Relaxed structures: GaAs0.8125P0.1875/In0.1875Al0.8125P on In0.1875Al0.8125P(001)

Each layer is strained to the substrate's lattice, and an alloy is one quasirandom cell.

A superlattice of the two layers (Al20As20Ga24In4P28), relaxed in r2SCAN:
96
Lattice="7.8376 0 0 0 7.8376 0 0 0 33.6066" pbc="T T T"
Ga 0 7.823 0.649
Ga 3.919 7.837 0.639
Ga 0 3.933 0.658
Ga 3.919 3.919 0.678
As 1.957 3.93 2.103
As 5.881 3.93 2.103
As 1.964 7.826 2.086
As 5.874 7.826 2.086
Ga 1.952 1.955 3.509
Ga 5.886 1.955 3.509
Ga 1.996 5.882 3.553
Ga 5.841 5.882 3.553
As 3.919 1.958 4.927
P 3.919 5.879 4.933
As 0 1.957 4.958
As 0 5.88 4.959
Ga 3.919 3.96 6.32
Ga 3.919 7.796 6.32
Ga 0 3.92 6.397
Ga 0 7.836 6.397
As 1.986 3.925 7.798
As 5.852 3.925 7.798
As 1.985 7.831 7.793
As 5.853 7.831 7.793
Ga 2.011 1.956 9.23
Ga 5.827 1.956 9.23
Ga 2.004 5.881 9.239
Ga 5.833 5.881 9.239
As 0 1.957 10.63
P 3.919 1.952 10.617
As 0 5.88 10.628
P 3.919 5.886 10.618
Ga 3.919 3.919 11.942
Ga 3.919 0 11.977
Ga 0 3.926 12.064
Ga 0 7.829 12.071
As 2.004 3.928 13.433
As 5.834 3.928 13.433
As 1.987 7.83 13.467
As 5.851 7.83 13.467
Ga 1.989 1.975 14.87
Ga 5.848 1.975 14.87
Ga 2.029 5.864 14.908
Ga 5.808 5.864 14.908
As 3.919 1.958 16.346
As 0 2.059 16.257
As 0 5.783 16.255
P 3.919 5.877 16.34
Al 3.919 3.962 17.737
Al 3.919 7.793 17.74
In 0 0 17.802
Al 0 3.924 17.804
P 1.99 3.928 19.128
P 5.848 3.928 19.128
P 2.088 7.829 19.213
P 5.75 7.829 19.213
Al 2.022 1.975 20.503
Al 5.816 1.975 20.503
Al 2.012 5.863 20.52
Al 5.825 5.863 20.52
P 0 1.96 21.722
P 0 5.878 21.743
P 3.919 1.97 21.948
P 3.919 5.868 21.953
In 0 0.006 23.302
Al 3.919 0.001 23.315
In 0 3.913 23.303
Al 3.919 3.918 23.308
P 2.058 0.001 24.774
P 5.78 0.001 24.774
P 2.07 3.917 24.753
P 5.768 3.917 24.753
Al 2.01 1.972 26.099
Al 5.827 1.972 26.099
Al 2.01 5.865 26.097
Al 5.828 5.865 26.097
P 0 2.055 27.353
P 0 5.782 27.353
P 3.919 1.957 27.517
P 3.919 5.88 27.517
In 0 0 28.816
Al 0 3.918 28.805
Al 3.919 0.001 28.869
Al 3.919 3.917 28.861
P 1.945 3.916 30.192
P 5.893 3.916 30.192
P 2.044 0.002 30.29
P 5.794 0.002 30.29
Al 1.964 1.981 31.583
Al 5.874 1.981 31.583
Al 1.969 5.856 31.573
Al 5.868 5.856 31.573
P 0 1.963 32.922
P 3.919 1.981 32.926
P 0 5.874 32.898
P 3.919 5.855 32.923
